Relaxed surfaces of Sn2SbTe (R-3m)

Miller indices refer to the conventional cell with roughly a = 4.3 Å, c = 46.9 Å. A slab's termination, or an adsorbate's site, needn't be the most stable one. Unless it was free, the lattice is the bulk crystal's, which may come from another functional.

A (0001) slab (2 Sb, 4 Sn and 2 Te atoms), relaxed in RPBE:
8
Lattice="4.2367 0 0 -2.1183 3.6691 0 0 0 27.3203" pbc="T T F"
Te 0 0 6.843
Sn 2.118 1.223 8.525
Sb 0 2.446 10.87
Sn 0 0 12.479
Sn 2.118 1.223 14.842
Sb 0 2.446 16.45
Sn 0 0 18.795
Te 2.118 1.223 20.477

A (0001) slab with CO added as an adsorbate (1 C, 1 O, 6 Sb, 12 Sn and 6 Te atoms), relaxed in RPBE with the first 18 atoms held:
26
Lattice="0 7.3382 0 -6.355 3.6691 0 0 0 27.3203" pbc="T T F"
Te 0 0 5.593
Te -2.118 3.669 5.593
Te -4.237 7.338 5.593
Sn -2.118 1.223 7.275
Sn -4.237 4.892 7.275
Sn 0 4.892 7.275
Sb -4.237 2.446 9.62
Sb 0 2.446 9.62
Sb -2.118 6.115 9.62
Sn 0 0 11.229
Sn -2.118 3.669 11.229
Sn -4.237 7.338 11.229
Sn -2.118 1.223 13.592
Sn -4.237 4.892 13.592
Sn 0 4.892 13.592
Sb -4.237 2.446 15.2
Sb 0 2.446 15.2
Sb -2.118 6.115 15.2
Sn -2.117 3.667 17.539
Sn -4.237 7.338 17.54
Sn -0.001 7.337 17.539
Te -4.237 4.891 19.223
Te 0 4.891 19.225
Te -2.118 8.56 19.225
O -4.237 6.12 23.771
C -4.237 5.006 24.012

A (0001) slab with CO2H added as an adsorbate (1 C, 1 H, 2 O, 6 Sb, 12 Sn and 6 Te atoms), relaxed in RPBE with the first 18 atoms held:
28
Lattice="0 7.3382 0 -6.355 3.6691 0 0 0 27.3203" pbc="T T F"
Te 0 0 5.593
Te -2.118 3.669 5.593
Te -4.237 7.338 5.593
Sn -2.118 1.223 7.275
Sn -4.237 4.892 7.275
Sn 0 4.892 7.275
Sb -4.237 2.446 9.62
Sb 0 2.446 9.62
Sb -2.118 6.115 9.62
Sn 0 0 11.229
Sn -2.118 3.669 11.229
Sn -4.237 7.338 11.229
Sn -2.118 1.223 13.592
Sn -4.237 4.892 13.592
Sn 0 4.892 13.592
Sb -4.237 2.446 15.2
Sb 0 2.446 15.2
Sb -2.118 6.115 15.2
Sn -2.001 3.62 17.443
Sn -4.218 7.542 17.403
Sn -0.145 7.28 17.451
Te -4.23 4.899 19.117
Te -2.127 1.247 19.212
Te -0.004 4.908 19.214
H -2.228 4.793 21.198
C -4.117 4.508 21.389
O -2.883 4.608 21.906
O -5.107 4.262 22.012
